Relaxed crystal structures

Y3Sc2Si3 (P63/mcm), relaxed in r2SCAN:
{"group": "P6_3/mcm", "cell": {"a": 8.285, "c": 6.061}, "sites": [["Sc", "4d", "1/3", "2/3", 0], ["Y", "6g", 0.2465, 0, 0.25], ["Si", "6g", 0.6018, 0, 0.25]]}

Th3Mg2Si3 (P63/mcm), relaxed in r2SCAN:
{"group": "P6_3/mcm", "cell": {"a": 8.565, "c": 6.128}, "sites": [["Mg", "4d", "1/3", "2/3", 0], ["Th", "6g", 0.2749, 0, 0.25], ["Si", "6g", 0.6186, 0, 0.25]]}

Lu2Y3Si3 (P63/mcm), relaxed in r2SCAN:
{"group": "P6_3/mcm", "cell": {"a": 8.366, "c": 6.245}, "sites": [["Lu", "4d", "1/3", "2/3", 0], ["Y", "6g", 0.2447, 0, 0.25], ["Si", "6g", 0.6039, 0, 0.25]]}

Y3Th2Si3 (P63/mcm), relaxed in r2SCAN:
{"group": "P6_3/mcm", "cell": {"a": 8.613, "c": 6.472}, "sites": [["Th", "4d", "1/3", "2/3", 0], ["Y", "6g", 0.245, 0, 0.25], ["Si", "6g", 0.6119, 0, 0.25]]}

Y5Rh3 (P63/mcm), relaxed in r2SCAN:
{"group": "P6_3/mcm", "cell": {"a": 8.227, "c": 6.354}, "sites": [["Y", "4d", "1/3", "2/3", 0], ["Y", "6g", 0.249, 0, 0.25], ["Rh", "6g", 0.6, 0, 0.25]]}
